Relaxed structures from a DFT study of As substituting for Si at the Σ19 (331)[1-10] symmetric tilt grain boundary in diamond-cubic Si

They can include metastable forms and reference structures, such as a clean host or a free molecule. Learned potentials proposed many of the starting structures, and made any amorphous part.

A periodic cell (AsSi155, charge +1), relaxed in r2SCAN:
156
Lattice="5.7745 8.3901 0 -5.7745 8.3901 0 0 0 32.5489" pbc="T T T"
Si 0 4.559 -0.002
Si -1.925 5.892 -0.001
Si 1.925 5.892 -0.001
Si -1.925 12.949 -0.003
Si 1.925 12.949 -0.003
Si 0 14.282 -0.001
Si -3.85 8.792 1.187
Si 0 8.792 1.187
Si 3.85 8.792 1.188
Si -1.925 7.521 1.648
Si 1.925 7.521 1.648
Si 0 15.911 1.648
Si 0 3.564 2.199
Si -1.925 11.954 2.197
Si 1.925 11.954 2.197
Si -3.849 10.656 2.594
Si 0 10.656 2.593
Si 3.849 10.656 2.594
Si -1.925 6.588 3.744
Si 1.925 6.588 3.744
Si 0 14.978 3.743
Si 0 5.253 3.899
Si -1.925 13.643 3.896
Si 1.925 13.643 3.896
Si -3.85 9.747 4.806
Si 0 9.748 4.806
Si 3.85 9.747 4.806
Si 0 0.039 5.176
Si -1.925 8.429 5.176
Si 1.925 8.429 5.176
Si 0 4.381 6.098
Si -1.924 12.773 6.093
Si 1.924 12.773 6.093
Si -1.926 3.072 6.432
Si 1.927 3.072 6.432
Si 0 11.463 6.43
Si -1.927 7.53 7.337
Si 1.927 7.53 7.337
Si 0 15.921 7.336
Si -3.851 6.197 7.621
Si 0 6.202 7.621
Si 3.851 6.197 7.621
Si -3.851 10.586 8.631
Si 0 10.591 8.631
Si 3.851 10.586 8.631
Si 0 0.863 8.916
Si -1.922 9.255 8.912
Si 1.922 9.255 8.912
Si 0 5.308 9.815
Si -1.922 13.715 9.819
Si 1.922 13.715 9.819
Si -1.931 4.012 10.159
Si 1.932 4.012 10.159
Si 0 12.402 10.162
Si -1.947 8.371 11.083
Si 1.947 8.371 11.083
Si 0 16.748 11.077
Si 0 7.071 11.386
Si -3.855 7.031 11.45
Si 3.856 7.031 11.45
Si -1.915 3.136 12.351
Si 1.915 3.136 12.351
Si 0 11.54 12.362
Si 0 1.793 12.527
Si -1.922 10.204 12.524
Si 1.922 10.204 12.524
Si -3.861 6.143 13.669
As 0 6.133 13.669
Si 3.862 6.143 13.669
Si -1.975 4.79 14.086
Si 1.976 4.79 14.086
Si 0 13.208 14.079
Si -0.001 0.87 14.625
Si -1.947 9.267 14.615
Si 1.946 9.267 14.615
Si -3.856 7.985 15.101
Si 0 8.045 15.11
Si 3.855 7.985 15.101
Si 0 2.488 16.281
Si -1.917 3.829 16.3
Si 1.918 3.829 16.3
Si -1.919 10.887 16.276
Si 1.919 10.888 16.276
Si 0 12.23 16.285
Si -3.852 7.985 17.477
Si 0 7.983 17.488
Si 3.852 7.985 17.477
Si 0 0.871 17.941
Si -1.93 9.262 17.934
Si 1.93 9.263 17.934
Si -1.929 4.828 18.499
Si 1.929 4.828 18.498
Si 0 13.216 18.491
Si -3.853 6.126 18.89
Si 0 6.118 18.893
Si 3.853 6.126 18.89
Si 0 1.801 20.037
Si -1.922 10.19 20.034
Si 1.923 10.19 20.034
Si -1.925 3.134 20.193
Si 1.926 3.134 20.193
Si 0 11.528 20.191
Si -3.85 7.034 21.103
Si 0 7.035 21.104
Si 3.85 7.034 21.103
Si -1.926 8.352 21.471
Si 1.926 8.352 21.471
Si 0 16.743 21.473
Si -1.926 4.008 22.39
Si 1.926 4.008 22.39
Si 0 12.398 22.389
Si 0 5.316 22.726
Si -1.924 13.709 22.726
Si 1.924 13.709 22.726
Si 0 0.862 23.633
Si -1.924 9.252 23.632
Si 1.925 9.252 23.632
Si -3.849 10.584 23.918
Si 0 10.584 23.917
Si 3.85 10.584 23.918
Si -3.85 6.194 24.924
Si 0 6.193 24.924
Si 3.85 6.194 24.924
Si -1.925 7.526 25.207
Si 1.925 7.526 25.207
Si 0 15.916 25.209
Si -1.925 3.07 26.116
Si 1.925 3.07 26.116
Si 0 11.46 26.115
Si 0 4.38 26.452
Si -1.925 12.77 26.452
Si 1.925 12.77 26.452
Si 0 0.036 27.369
Si -1.924 8.426 27.368
Si 1.925 8.426 27.368
Si -3.849 9.744 27.739
Si 0 9.744 27.738
Si 3.85 9.744 27.739
Si 0 5.251 28.649
Si -1.925 13.642 28.649
Si 1.925 13.642 28.649
Si -1.925 6.586 28.802
Si 1.925 6.586 28.802
Si 0 14.976 28.802
Si -3.85 10.655 29.951
Si 0 10.655 29.951
Si 3.85 10.655 29.951
Si 0 3.561 30.348
Si -1.925 11.952 30.347
Si 1.925 11.952 30.347
Si -1.925 7.519 30.898
Si 1.925 7.519 30.898
Si 0 15.91 30.898
Si -3.849 8.791 31.358
Si 0 8.791 31.358
Si 3.85 8.791 31.358

A periodic cell (AsSi155, charge +1), relaxed in r2SCAN:
156
Lattice="5.7745 8.3901 0 -5.7745 8.3901 0 0 0 32.5489" pbc="T T T"
Si -0.001 4.558 -0.001
Si -1.926 5.891 -0.001
Si 1.923 5.891 -0.001
Si -1.926 12.948 -0.001
Si 1.923 12.948 -0.001
Si -0.001 14.281 -0.001
Si -3.851 8.791 1.188
Si -0.001 8.791 1.188
Si 3.848 8.791 1.188
Si -1.926 7.519 1.649
Si 1.924 7.519 1.649
Si -0.001 15.909 1.649
Si -0.001 3.562 2.199
Si -1.926 11.952 2.198
Si 1.924 11.952 2.198
Si -3.851 10.655 2.594
Si -0.001 10.655 2.594
Si 3.848 10.655 2.594
Si -1.926 6.586 3.744
Si 1.923 6.586 3.744
Si -0.001 14.976 3.744
Si -0.001 5.251 3.898
Si -1.926 13.641 3.898
Si 1.924 13.641 3.897
Si -3.851 9.744 4.806
Si -0.001 9.745 4.807
Si 3.849 9.745 4.807
Si -0.001 0.036 5.177
Si -1.926 8.427 5.177
Si 1.924 8.427 5.177
Si -0.001 4.38 6.095
Si -1.926 12.77 6.095
Si 1.924 12.77 6.094
Si -1.926 3.07 6.431
Si 1.924 3.069 6.431
Si -0.001 11.46 6.431
Si -1.926 7.526 7.337
Si 1.924 7.527 7.338
Si -0.001 15.917 7.337
Si -3.851 6.194 7.622
Si -0.001 6.195 7.621
Si 3.848 6.195 7.621
Si -3.851 10.58 8.628
Si -0.001 10.585 8.63
Si 3.848 10.585 8.629
Si -0.003 0.86 8.914
Si -1.924 9.25 8.914
Si 1.924 9.253 8.914
Si -0.003 5.32 9.82
Si -1.924 13.71 9.82
Si 1.924 13.711 9.82
Si 1.924 4.014 10.146
Si -1.927 4.009 10.157
Si 0 12.4 10.157
Si -1.926 8.35 11.074
Si 1.924 8.357 11.077
Si -0.001 16.74 11.074
Si -3.851 7.032 11.448
Si 0.003 7.035 11.445
Si 3.844 7.035 11.445
Si 1.924 3.117 12.335
Si -1.928 3.142 12.355
Si 0.002 11.532 12.355
Si -0.009 1.8 12.507
Si -1.917 10.191 12.507
Si 1.924 10.195 12.513
Si -3.851 6.129 13.662
Si -0.02 6.141 13.671
Si 3.868 6.141 13.671
Si 1.924 4.85 13.978
Si -1.931 4.824 14.061
Si 0.004 13.214 14.061
Si 0.009 0.866 14.6
Si -1.937 9.256 14.6
Si 1.923 9.273 14.612
Si -3.851 7.981 15.085
Si 0.001 8.002 15.085
Si 3.846 8.002 15.085
Si -0.046 2.466 16.274
As 1.924 3.845 16.274
Si -1.933 3.859 16.274
Si -1.88 10.856 16.274
Si 1.924 10.887 16.274
Si 0.006 12.249 16.274
Si -3.851 7.981 17.462
Si 0.001 8.002 17.462
Si 3.847 8.002 17.462
Si 0.01 0.866 17.948
Si -1.937 9.257 17.948
Si 1.924 9.273 17.935
Si -1.931 4.824 18.487
Si 0.004 13.214 18.487
Si 1.924 4.85 18.569
Si -3.851 6.129 18.885
Si -0.02 6.141 18.877
Si 3.868 6.141 18.877
Si -0.009 1.8 20.04
Si -1.917 10.191 20.04
Si 1.924 10.195 20.034
Si -1.928 3.142 20.192
Si 1.924 3.117 20.213
Si 0.002 11.532 20.192
Si -3.851 7.032 21.1
Si 0.003 7.035 21.103
Si 3.844 7.035 21.103
Si -1.926 8.35 21.473
Si 1.924 8.357 21.471
Si -0.001 16.74 21.473
Si -1.927 4.009 22.39
Si 1.924 4.014 22.402
Si 0 12.4 22.39
Si -0.003 5.32 22.728
Si -1.924 13.71 22.728
Si 1.924 13.711 22.727
Si -0.003 0.86 23.634
Si -1.924 9.25 23.634
Si 1.924 9.253 23.633
Si -3.851 10.58 23.919
Si -0.001 10.585 23.918
Si 3.848 10.585 23.918
Si -3.851 6.194 24.926
Si -0.001 6.195 24.926
Si 3.848 6.195 24.926
Si -1.926 7.526 25.211
Si 1.924 7.527 25.21
Si -0.001 15.917 25.211
Si -1.926 3.07 26.116
Si 1.924 3.069 26.117
Si -0.001 11.46 26.116
Si -0.001 4.38 26.453
Si -1.926 12.77 26.453
Si 1.924 12.77 26.453
Si -0.001 0.036 27.37
Si -1.926 8.427 27.371
Si 1.924 8.427 27.37
Si -3.851 9.744 27.741
Si -0.001 9.745 27.741
Si 3.849 9.745 27.741
Si -0.001 5.251 28.65
Si -1.926 13.641 28.65
Si 1.923 13.641 28.65
Si -1.926 6.586 28.803
Si 1.923 6.586 28.803
Si -0.001 14.976 28.803
Si -3.851 10.655 29.953
Si -0.001 10.655 29.953
Si 3.848 10.655 29.953
Si -0.001 3.562 30.349
Si -1.926 11.952 30.349
Si 1.923 11.952 30.349
Si -1.926 7.519 30.899
Si 1.924 7.519 30.899
Si -0.001 15.909 30.899
Si -3.851 8.79 31.359
Si -0.001 8.791 31.359
Si 3.849 8.791 31.359

A periodic cell (AsSi155, charge +1), relaxed in r2SCAN:
156
Lattice="5.7745 8.3901 0 -5.7745 8.3901 0 0 0 32.5489" pbc="T T T"
Si -1.926 5.893 -0.003
Si -0.001 14.283 -0.003
Si -3.85 8.792 1.186
Si -0.001 8.793 1.185
Si 3.849 8.793 1.185
Si -1.925 7.521 1.646
Si 1.924 7.521 1.646
Si -0.001 15.911 1.646
Si -0.001 3.564 2.195
Si -1.926 11.954 2.195
Si 1.924 11.954 2.195
Si -3.85 10.657 2.592
Si -0.001 10.656 2.591
Si 3.849 10.657 2.591
Si -1.926 6.587 3.742
Si 1.924 6.588 3.741
Si -0.001 14.978 3.742
Si 0 5.252 3.894
Si -1.926 13.643 3.894
Si 1.924 13.643 3.895
Si -3.85 9.746 4.805
Si -0.001 9.746 4.803
Si 3.849 9.747 4.803
Si -0.001 0.038 5.174
Si -1.925 8.428 5.174
Si 1.924 8.428 5.173
Si -0.001 4.381 6.091
Si -1.925 12.771 6.091
Si 1.924 12.772 6.092
Si -1.926 3.071 6.428
Si 1.924 3.071 6.43
Si 0 11.461 6.428
Si -1.927 7.528 7.334
Si 1.924 7.529 7.333
Si 0.001 15.919 7.334
Si -3.85 6.195 7.62
Si -0.001 6.197 7.616
Si 3.849 6.197 7.616
Si -3.85 10.579 8.629
Si 0 10.587 8.627
Si 3.849 10.587 8.627
Si -0.004 0.861 8.914
Si -1.922 9.251 8.914
Si 1.924 9.254 8.909
Si -0.009 5.322 9.813
Si -1.917 13.712 9.813
Si 1.924 13.712 9.819
Si 1.924 4.024 10.139
Si -1.929 4.007 10.158
Si 0.003 12.398 10.158
Si -1.932 8.353 11.076
Si 1.924 8.364 11.073
Si 0.006 16.743 11.076
Si 0.005 7.038 11.434
Si 3.843 7.038 11.434
Si -3.85 7.028 11.452
Si 1.924 3.089 12.304
Si -1.93 3.142 12.356
Si 0.005 11.532 12.356
Si -0.02 1.792 12.528
Si -1.906 10.182 12.528
Si 1.924 10.191 12.52
Si -3.85 6.13 13.667
Si -0.048 6.159 13.658
Si 3.897 6.159 13.658
Si -1.935 4.807 14.076
As 1.924 4.813 14.063
Si 0.009 13.197 14.076
Si 0.002 0.854 14.62
Si -1.928 9.244 14.62
Si 1.924 9.27 14.618
Si -3.851 7.976 15.095
Si 0.013 7.99 15.102
Si 3.835 7.99 15.102
Si -0.027 2.481 16.271
Si -1.931 3.84 16.287
Si 1.925 3.766 16.339
Si -1.899 10.871 16.271
Si 1.924 10.886 16.279
Si 0.006 12.23 16.287
Si -3.85 7.983 17.472
Si 0 7.99 17.479
Si 3.848 7.99 17.479
Si 0.004 0.869 17.939
Si -1.93 9.259 17.939
Si 1.924 9.266 17.937
Si -1.927 4.827 18.491
Si 1.924 4.842 18.501
Si 0.001 13.217 18.491
Si -3.85 6.126 18.887
Si -0.008 6.129 18.888
Si 3.856 6.129 18.888
Si -0.002 1.804 20.034
Si -1.923 10.194 20.034
Si 1.924 10.194 20.035
Si -1.926 3.139 20.19
Si 1.924 3.134 20.192
Si 0.001 11.529 20.19
Si -3.85 7.036 21.1
Si -0.001 7.037 21.102
Si 3.849 7.037 21.102
Si -1.926 8.355 21.47
Si 1.924 8.355 21.47
Si 0 16.745 21.47
Si -1.926 4.01 22.387
Si 1.924 4.013 22.388
Si 0 12.401 22.387
Si -0.002 5.321 22.725
Si -1.924 13.711 22.725
Si 1.924 13.711 22.724
Si -0.001 0.865 23.63
Si -1.925 9.255 23.63
Si 1.924 9.254 23.631
Si -3.85 10.586 23.914
Si 0 10.587 23.916
Si 3.849 10.587 23.916
Si -3.85 6.196 24.922
Si -0.001 6.196 24.923
Si 3.849 6.196 24.922
Si -1.926 7.529 25.206
Si 1.924 7.529 25.207
Si 0 15.919 25.206
Si -1.926 3.072 26.113
Si 1.924 3.073 26.113
Si -0.001 11.462 26.113
Si -0.001 4.382 26.45
Si -1.925 12.772 26.45
Si 1.924 12.772 26.45
Si -0.001 0.038 27.366
Si -1.925 8.428 27.366
Si 1.924 8.428 27.367
Si -3.85 9.746 27.736
Si -0.001 9.746 27.737
Si 3.849 9.746 27.737
Si -0.001 5.253 28.647
Si -1.926 13.643 28.647
Si 1.924 13.643 28.647
Si -1.926 6.588 28.8
Si 1.924 6.588 28.8
Si -0.001 14.978 28.8
Si -3.85 10.656 29.949
Si -0.001 10.656 29.95
Si 3.849 10.656 29.95
Si -0.001 3.563 30.345
Si -1.926 11.953 30.345
Si 1.924 11.953 30.345
Si -1.925 7.521 30.896
Si 1.924 7.521 30.896
Si -0.001 15.911 30.896
Si -3.85 8.793 31.357
Si -0.001 8.793 31.356
Si 3.849 8.793 31.356
Si -0.001 4.56 32.544
Si 1.924 5.893 32.546
Si -1.926 12.95 32.544
Si 1.924 12.95 32.544

A periodic cell (AsSi155, charge +1), relaxed in r2SCAN:
156
Lattice="5.7745 8.3901 0 -5.7745 8.3901 0 0 0 32.5489" pbc="T T T"
Si -0.001 4.56 0
Si -1.926 5.893 0.002
Si 1.924 5.893 0.002
Si -1.926 12.95 0.001
Si 1.924 12.95 0.001
Si -0.001 14.283 0.005
Si -3.851 8.793 1.19
Si -0.001 8.793 1.189
Si 3.849 8.793 1.19
Si -1.926 7.522 1.65
Si 1.924 7.522 1.65
Si -0.001 15.913 1.654
Si -0.001 3.564 2.201
Si -1.926 11.954 2.202
Si 1.924 11.954 2.202
Si -3.851 10.656 2.598
Si -0.001 10.657 2.597
Si 3.849 10.656 2.598
Si -1.926 6.589 3.746
Si 1.924 6.589 3.746
Si -0.001 14.98 3.75
Si -0.001 5.254 3.899
Si -1.926 13.645 3.901
Si 1.924 13.644 3.901
Si -3.85 9.747 4.811
Si -0.001 9.747 4.809
Si 3.85 9.747 4.811
Si 0 0.038 5.188
Si -1.925 8.429 5.18
Si 1.924 8.429 5.18
Si -0.001 4.384 6.096
Si -1.925 12.774 6.098
Si 1.924 12.774 6.098
Si -1.925 3.074 6.434
Si 1.924 3.074 6.434
Si 0 11.463 6.434
Si -1.925 7.53 7.34
Si 1.924 7.53 7.34
Si 0 15.917 7.35
Si -3.847 6.196 7.629
Si 0 6.197 7.625
Si 3.847 6.196 7.628
Si -3.847 10.589 8.632
Si 0 10.589 8.632
Si 3.847 10.589 8.632
Si 0 0.872 8.921
Si -1.924 9.255 8.916
Si 1.924 9.255 8.916
Si 0 5.326 9.824
Si -1.924 13.711 9.827
Si 1.925 13.711 9.827
Si -1.92 4.011 10.162
Si 1.922 4.011 10.162
Si 0 12.4 10.164
Si -1.922 8.357 11.076
Si 1.922 8.358 11.076
Si 0 16.737 11.08
Si -3.843 7.038 11.45
Si 0 7.037 11.452
Si 3.843 7.038 11.451
Si -1.942 3.154 12.37
Si 1.942 3.155 12.37
Si 0 11.535 12.362
Si 0 1.833 12.473
Si -1.92 10.191 12.516
Si 1.92 10.191 12.516
Si -3.86 6.122 13.658
Si 0 6.136 13.666
Si 3.859 6.122 13.658
Si -1.921 4.838 14.076
Si 1.921 4.838 14.076
Si -0.001 13.209 14.078
As 0.001 0.872 14.617
Si -1.909 9.281 14.619
Si 1.913 9.282 14.619
Si -3.798 7.958 15.106
Si 0.002 7.98 15.097
Si 3.8 7.958 15.107
Si -0.001 2.514 16.331
Si -1.937 3.838 16.274
Si 1.936 3.838 16.274
Si -1.92 10.887 16.286
Si 1.918 10.887 16.286
Si -0.001 12.229 16.284
Si -3.845 7.989 17.484
Si -0.002 7.983 17.474
Si 3.841 7.989 17.485
Si -0.002 0.859 17.949
Si -1.92 9.264 17.939
Si 1.916 9.264 17.94
Si -1.917 4.82 18.489
Si 1.919 4.82 18.489
Si 0 13.212 18.488
Si -3.849 6.116 18.884
Si 0 6.125 18.888
Si 3.849 6.116 18.884
Si 0 1.802 20.044
Si -1.924 10.19 20.038
Si 1.924 10.19 20.038
Si -1.927 3.135 20.192
Si 1.927 3.135 20.192
Si 0 11.527 20.192
Si -3.846 7.03 21.098
Si 0 7.032 21.102
Si 3.845 7.03 21.098
Si -1.924 8.351 21.473
Si 1.923 8.351 21.473
Si 0 16.735 21.47
Si -1.924 4.006 22.39
Si 1.923 4.006 22.39
Si -0.001 12.397 22.389
Si -0.001 5.318 22.727
Si -1.926 13.707 22.725
Si 1.925 13.707 22.725
Si -0.001 0.859 23.631
Si -1.925 9.251 23.633
Si 1.924 9.251 23.633
Si -3.851 10.582 23.917
Si -0.001 10.584 23.918
Si 3.849 10.582 23.917
Si -3.85 6.193 24.924
Si -0.001 6.193 24.925
Si 3.848 6.193 24.924
Si -1.926 7.526 25.21
Si 1.924 7.526 25.21
Si -0.001 15.915 25.209
Si -1.925 3.069 26.116
Si 1.923 3.069 26.116
Si -0.001 11.46 26.116
Si -0.001 4.379 26.453
Si -1.926 12.769 26.453
Si 1.924 12.769 26.453
Si -0.001 0.036 27.37
Si -1.926 8.426 27.37
Si 1.924 8.426 27.37
Si -3.851 9.744 27.741
Si -0.001 9.745 27.741
Si 3.849 9.744 27.741
Si -1.926 13.641 28.65
Si -0.001 5.252 28.651
Si 1.924 13.641 28.65
Si -1.926 6.587 28.804
Si 1.924 6.587 28.804
Si -0.001 14.976 28.805
Si -3.851 10.655 29.954
Si -0.001 10.655 29.953
Si 3.849 10.655 29.954
Si -0.001 3.562 30.35
Si -1.926 11.953 30.35
Si 1.924 11.953 30.35
Si -1.926 7.52 30.9
Si 1.924 7.52 30.9
Si -0.001 15.909 30.901
Si -3.851 8.792 31.361
Si -0.001 8.792 31.36
Si 3.849 8.792 31.361

A periodic cell (AsSi155, charge +1), relaxed in r2SCAN:
156
Lattice="5.7745 8.3901 0 -5.7745 8.3901 0 0 0 32.5489" pbc="T T T"
Si -0.001 4.561 0.001
Si -1.926 5.895 0.001
Si 1.924 5.895 0.001
Si -1.926 12.952 0.001
Si 1.924 12.952 0.001
Si -0.001 14.286 0.002
Si -3.85 8.794 1.19
Si -0.001 8.794 1.19
Si 3.849 8.794 1.19
Si -1.926 7.522 1.651
Si 1.924 7.522 1.651
Si -0.001 15.913 1.653
Si -0.001 3.565 2.201
Si -1.926 11.955 2.202
Si 1.924 11.955 2.202
Si -3.851 10.658 2.598
Si -0.001 10.658 2.597
Si 3.849 10.658 2.598
Si -1.926 6.589 3.747
Si 1.924 6.589 3.747
Si -0.001 14.98 3.75
Si -0.001 5.254 3.9
Si -1.926 13.645 3.901
Si 1.924 13.645 3.902
Si -3.85 9.748 4.811
Si -0.001 9.748 4.81
Si 3.849 9.748 4.811
Si -0.001 0.041 5.186
Si -1.926 8.43 5.18
Si 1.924 8.43 5.18
Si -0.001 4.383 6.098
Si -1.925 12.774 6.099
Si 1.924 12.774 6.099
Si -1.925 3.073 6.435
Si 1.924 3.073 6.435
Si -0.001 11.463 6.434
Si -1.926 7.53 7.341
Si 1.924 7.53 7.341
Si -0.001 15.921 7.348
Si -3.85 6.198 7.627
Si -0.001 6.198 7.625
Si 3.848 6.198 7.627
Si -3.85 10.588 8.634
Si 0 10.589 8.633
Si 3.849 10.588 8.634
Si 0 0.868 8.928
Si -1.925 9.256 8.917
Si 1.924 9.256 8.917
Si -0.001 5.325 9.823
Si -1.925 13.714 9.826
Si 1.923 13.714 9.825
Si -1.925 4.015 10.159
Si 1.924 4.015 10.159
Si -0.001 12.403 10.161
Si -1.924 8.357 11.077
Si 1.924 8.357 11.077
Si 0 16.744 11.093
Si 0 7.039 11.448
Si -3.846 7.037 11.453
Si 3.845 7.037 11.453
Si -1.933 3.144 12.356
Si 1.933 3.144 12.357
Si 0 11.535 12.358
Si 0 1.822 12.516
Si -1.921 10.195 12.513
Si 1.921 10.195 12.513
Si -3.855 6.128 13.668
Si 0 6.14 13.665
Si 3.854 6.128 13.668
Si -1.919 4.834 14.052
Si 1.918 4.834 14.052
Si 0 13.215 14.066
Si -0.001 0.827 14.585
Si -1.919 9.269 14.609
Si 1.917 9.269 14.609
Si -3.833 7.987 15.088
Si -0.001 7.992 15.086
Si 3.831 7.986 15.087
As 0 2.496 16.276
Si -1.971 3.875 16.274
Si 1.971 3.874 16.274
Si -1.911 10.877 16.274
Si 1.912 10.878 16.274
Si 0 12.243 16.274
Si -3.832 7.986 17.461
Si 0 7.992 17.463
Si 3.831 7.986 17.461
Si -1.919 9.269 17.941
Si 1.918 9.269 17.94
Si -0.001 0.825 17.966
Si -1.919 4.834 18.497
Si 1.918 4.834 18.497
Si 0 13.216 18.482
Si -3.855 6.128 18.882
Si 0 6.14 18.885
Si 3.854 6.128 18.882
Si 0 1.822 20.034
Si -1.921 10.195 20.036
Si 1.921 10.196 20.037
Si -1.933 3.144 20.193
Si 1.932 3.144 20.193
Si 0 11.535 20.191
Si -3.846 7.037 21.097
Si 0 7.039 21.102
Si 3.846 7.038 21.097
Si -1.924 8.358 21.472
Si 1.924 8.358 21.472
Si 0 16.745 21.458
Si -1.925 4.015 22.39
Si 1.924 4.015 22.39
Si -0.001 12.404 22.388
Si -0.001 5.325 22.727
Si -1.924 13.715 22.724
Si 1.923 13.715 22.724
Si 0 0.867 23.623
Si -1.925 9.256 23.633
Si 1.924 9.256 23.633
Si -3.85 10.589 23.915
Si -0.001 10.589 23.917
Si 3.849 10.589 23.915
Si -3.85 6.199 24.923
Si -0.001 6.199 24.926
Si 3.848 6.199 24.923
Si -1.926 7.531 25.21
Si 1.924 7.531 25.21
Si -0.001 15.922 25.203
Si -1.925 3.074 26.115
Si 1.924 3.074 26.115
Si -0.001 11.464 26.116
Si -0.001 4.384 26.453
Si -1.926 12.775 26.452
Si 1.924 12.775 26.452
Si -0.001 0.041 27.366
Si -1.926 8.431 27.37
Si 1.924 8.431 27.37
Si -3.85 9.749 27.74
Si -0.001 9.749 27.741
Si 3.849 9.749 27.74
Si -1.926 13.646 28.65
Si 1.924 13.645 28.65
Si -0.001 5.255 28.651
Si -1.926 6.59 28.804
Si 1.924 6.59 28.804
Si -0.001 14.981 28.802
Si -3.851 10.658 29.953
Si -0.001 10.658 29.954
Si 3.849 10.658 29.953
Si -0.001 3.566 30.35
Si -1.926 11.956 30.35
Si 1.924 11.956 30.35
Si -1.926 7.523 30.9
Si 1.924 7.523 30.9
Si -0.001 15.913 30.899
Si -3.851 8.795 31.361
Si -0.001 8.795 31.361
Si 3.849 8.795 31.361

A periodic cell (AsSi155, charge +1), relaxed in r2SCAN:
156
Lattice="5.7745 8.3901 0 -5.7745 8.3901 0 0 0 32.5489" pbc="T T T"
Si -1.926 5.89 -0.003
Si 1.923 5.89 -0.003
Si -0.001 14.28 -0.003
Si -3.851 8.789 1.186
Si -0.001 8.789 1.186
Si 3.848 8.79 1.186
Si -1.926 7.518 1.647
Si 1.924 7.518 1.647
Si -0.001 15.908 1.647
Si -0.001 3.56 2.196
Si -1.926 11.951 2.196
Si 1.924 11.95 2.196
Si -3.851 10.653 2.593
Si -0.001 10.653 2.593
Si 3.848 10.653 2.593
Si -1.926 6.585 3.743
Si 1.923 6.585 3.743
Si -0.001 14.976 3.743
Si -0.001 5.25 3.896
Si -1.926 13.64 3.896
Si 1.923 13.64 3.896
Si -3.85 9.743 4.806
Si -0.001 9.743 4.806
Si 3.849 9.743 4.806
Si -0.001 0.035 5.177
Si -1.925 8.424 5.177
Si 1.923 8.425 5.177
Si -0.001 4.378 6.094
Si -1.926 12.769 6.093
Si 1.924 12.769 6.093
Si -1.926 3.069 6.431
Si 1.925 3.069 6.431
Si -0.001 11.459 6.429
Si -1.925 7.524 7.338
Si 1.924 7.524 7.338
Si -0.001 15.916 7.337
Si -3.851 6.192 7.622
Si 0 6.191 7.625
Si 3.849 6.192 7.622
Si -3.851 10.583 8.629
Si -0.001 10.585 8.628
Si 3.85 10.584 8.629
Si -0.001 0.86 8.914
Si -1.925 9.252 8.911
Si 1.924 9.252 8.911
Si 0 5.309 9.825
Si -1.925 13.709 9.821
Si 1.924 13.709 9.821
Si -1.929 4.004 10.163
Si 1.929 4.004 10.163
Si 0 12.398 10.157
Si -1.933 8.352 11.071
Si 1.933 8.352 11.072
Si 0 16.743 11.075
Si -3.854 7.031 11.447
Si 0 7.045 11.433
Si 3.853 7.031 11.447
Si -1.919 3.137 12.366
Si 1.92 3.137 12.365
Si 0 11.539 12.36
Si 0 1.794 12.52
Si -1.916 10.192 12.505
Si 1.916 10.192 12.505
Si -0.001 6.083 13.623
Si -3.854 6.126 13.659
Si 3.853 6.126 13.659
Si -1.94 4.821 14.08
Si 1.939 4.821 14.08
Si -0.001 13.215 14.07
Si 0.002 0.873 14.618
Si -1.977 9.296 14.616
Si 1.981 9.297 14.615
Si -3.858 7.966 15.095
As 0.002 7.991 15.085
Si 3.862 7.966 15.095
Si 0 2.487 16.277
Si -1.919 3.828 16.28
Si 1.92 3.828 16.279
Si -1.918 10.896 16.287
Si 1.918 10.896 16.287
Si 0 12.238 16.277
Si -3.859 7.976 17.471
Si -0.001 8.022 17.535
Si 3.856 7.976 17.471
Si -0.001 0.869 17.935
Si -1.95 9.268 17.933
Si 1.947 9.268 17.933
Si -1.932 4.817 18.482
Si 1.934 4.817 18.482
Si 0.001 13.215 18.487
Si -3.85 6.121 18.887
Si 0.001 6.104 18.872
Si 3.851 6.121 18.887
Si 0 1.796 20.032
Si -1.922 10.191 20.037
Si 1.923 10.191 20.037
Si -1.923 3.134 20.187
Si 1.924 3.134 20.187
Si 0 11.528 20.187
Si -3.851 7.031 21.099
Si 0 7.035 21.089
Si 3.851 7.031 21.099
Si -1.926 8.349 21.467
Si 1.926 8.349 21.467
Si 0 16.74 21.47
Si -1.927 4.005 22.384
Si 1.926 4.005 22.384
Si 0 12.397 22.387
Si 0 5.315 22.714
Si -1.925 13.707 22.723
Si 1.924 13.707 22.724
Si 0 0.86 23.63
Si -1.925 9.25 23.628
Si 1.924 9.25 23.628
Si -3.85 10.582 23.913
Si -0.001 10.583 23.915
Si 3.849 10.582 23.913
Si -3.851 6.192 24.921
Si -0.001 6.193 24.914
Si 3.849 6.192 24.921
Si -1.925 7.524 25.204
Si 1.924 7.524 25.204
Si -0.001 15.915 25.206
Si -1.926 3.068 26.112
Si 1.924 3.068 26.112
Si -0.001 11.458 26.113
Si -0.001 4.378 26.445
Si -1.926 12.768 26.449
Si 1.924 12.768 26.45
Si -0.001 0.034 27.366
Si -1.925 8.424 27.365
Si 1.923 8.424 27.365
Si -3.85 9.742 27.736
Si -0.001 9.743 27.737
Si 3.849 9.742 27.736
Si -0.001 5.25 28.643
Si -1.926 13.64 28.646
Si 1.924 13.64 28.647
Si -1.926 6.584 28.799
Si 1.924 6.585 28.799
Si -0.001 14.974 28.8
Si -3.851 10.652 29.949
Si -0.001 10.653 29.95
Si 3.848 10.652 29.949
Si -0.001 3.56 30.343
Si -1.926 11.95 30.346
Si 1.924 11.95 30.346
Si -1.926 7.517 30.895
Si 1.924 7.517 30.895
Si -0.001 15.907 30.896
Si -3.851 8.789 31.356
Si -0.001 8.789 31.357
Si 3.848 8.789 31.356
Si -0.002 4.556 32.544
Si -1.926 12.946 32.545
Si 1.923 12.946 32.545
